Relaxed structures: Rb3PoH

In Rb3PoH, one Po atom in 7 was replaced by Se or I. All runs used one cell of 35 atoms, in which the atoms and the lattice relaxed.

Rb3PoH (R-3m), relaxed in r2SCAN+SOC:
{"group": "R-3m", "cell": {"a": 8.059, "c": 9.871}, "sites": [["H", "3b", 0, 0, 0.5], ["Po", "3a", 0, 0, 0], ["Rb", "9e", 0, 0.5, 0]]}

Rb3PoH (started in R-3m), relaxed in HSE06:
{"group": "Pm-3m", "cell": {"a": 5.706}, "sites": [["H", "1b", 0.5, 0.5, 0.5], ["Po", "1a", 0, 0, 0], ["Rb", "3c", 0, 0.5, 0.5]]}

Se substituting for Po in Rb3PoH (R-3m), 1 in 7, relaxed in r2SCAN:
{"group": "R-3", "cell": {"a": 21.137, "c": 9.787}, "sites": [["H", "3b", 0, 0, 0.5], ["H", "18f", 0.0474, 0.2372, 0.1661], ["Po", "18f", 0.0477, 0.2375, 0.6669], ["Rb", "9e", 0, 0.5, 0], ["Rb", "18f", 0.0233, 0.1165, 0.3273], ["Rb", "18f", 0.0237, 0.6185, 0.3344], ["Rb", "18f", 0.0696, 0.8605, 0.0002], ["Se", "3a", 0, 0, 0]]}

Se substituting for Po in Rb3PoH (R-3m), 1 in 7, relaxed in PBEsol:
{"group": "R-3", "cell": {"a": 20.857, "c": 9.658}, "sites": [["H", "3b", 0, 0, 0.5], ["H", "18f", 0.0475, 0.2373, 0.1661], ["Po", "18f", 0.0478, 0.2376, 0.6667], ["Rb", "9e", 0, 0.5, 0], ["Rb", "18f", 0.0234, 0.1166, 0.3276], ["Rb", "18f", 0.0237, 0.6185, 0.3344], ["Rb", "18f", 0.0697, 0.8602, 0.0003], ["Se", "3a", 0, 0, 0]]}

Se substituting for Po in Rb3PoH (R-3m), 1 in 7, relaxed in r2SCAN+SOC:
{"group": "R-3", "cell": {"a": 21.173, "c": 9.803}, "sites": [["H", "3b", 0, 0, 0.5], ["H", "18f", 0.0474, 0.2371, 0.1661], ["Po", "18f", 0.0476, 0.2374, 0.6671], ["Rb", "9e", 0, 0.5, 0], ["Rb", "18f", 0.0233, 0.1163, 0.327], ["Rb", "18f", 0.0236, 0.6184, 0.3345], ["Rb", "18f", 0.0695, 0.8608, 0.0002], ["Se", "3a", 0, 0, 0]]}

Se substituting for Po in Rb3PoH (R-3m), 1 in 7, relaxed in HSE06:
{"group": "R-3", "cell": {"a": 21.217, "c": 9.823}, "sites": [["H", "3b", 0, 0, 0.5], ["H", "18f", 0.0474, 0.2372, 0.1661], ["Po", "18f", 0.0475, 0.2373, 0.6673], ["Rb", "9e", 0, 0.5, 0], ["Rb", "18f", 0.0234, 0.1167, 0.3278], ["Rb", "18f", 0.0237, 0.6184, 0.3344], ["Rb", "18f", 0.0697, 0.8604, 0.0002], ["Se", "3a", 0, 0, 0]]}

I substituting for Po in Rb3PoH (R-3m), 1 in 7, relaxed in r2SCAN (doubtful: the k-mesh, or the interpolation on it, may be too coarse):
{"group": "R-3", "cell": {"a": 21.376, "c": 9.893}, "sites": [["H", "3b", 0, 0, 0.5], ["H", "18f", 0.0474, 0.2372, 0.1664], ["I", "3a", 0, 0, 0], ["Po", "18f", 0.0466, 0.2356, 0.6709], ["Rb", "9e", 0, 0.5, 0], ["Rb", "18f", 0.0244, 0.6205, 0.3297], ["Rb", "18f", 0.0245, 0.122, 0.3404], ["Rb", "18f", 0.0743, 0.8528, 0.9986]]}

I substituting for Po in Rb3PoH (R-3m), 1 in 7, relaxed in PBEsol (doubtful: the k-mesh, or the interpolation on it, may be too coarse):
{"group": "R-3", "cell": {"a": 21.087, "c": 9.765}, "sites": [["H", "3b", 0, 0, 0.5], ["H", "18f", 0.0474, 0.2372, 0.1663], ["I", "3a", 0, 0, 0], ["Po", "18f", 0.0467, 0.2356, 0.671], ["Rb", "9e", 0, 0.5, 0], ["Rb", "18f", 0.0243, 0.6203, 0.3302], ["Rb", "18f", 0.0245, 0.1221, 0.3407], ["Rb", "18f", 0.0741, 0.8529, 0.9989]]}

I substituting for Po in Rb3PoH (R-3m), 1 in 7, relaxed in r2SCAN+SOC (doubtful: the k-mesh, or the interpolation on it, may be too coarse):
{"group": "R-3", "cell": {"a": 21.417, "c": 9.912}, "sites": [["H", "3b", 0, 0, 0.5], ["H", "18f", 0.0474, 0.2372, 0.1664], ["I", "3a", 0, 0, 0], ["Po", "18f", 0.0467, 0.2356, 0.671], ["Rb", "9e", 0, 0.5, 0], ["Rb", "18f", 0.0244, 0.6205, 0.3297], ["Rb", "18f", 0.0245, 0.122, 0.3401], ["Rb", "18f", 0.0743, 0.8529, 0.9986]]}

I substituting for Po in Rb3PoH (R-3m), 1 in 7, relaxed in HSE06 (doubtful: the k-mesh, or the interpolation on it, may be too coarse):
{"group": "R-3", "cell": {"a": 21.658, "c": 10.019}, "sites": [["H", "3b", 0, 0, 0.5], ["H", "18f", 0.0476, 0.2388, 0.1676], ["I", "3a", 0, 0, 0], ["Po", "18f", 0.047, 0.2369, 0.6685], ["Rb", "9e", 0, 0.5, 0], ["Rb", "18f", 0.0244, 0.6207, 0.3294], ["Rb", "18f", 0.0246, 0.1221, 0.34], ["Rb", "18f", 0.0745, 0.8528, 0.9983]]}
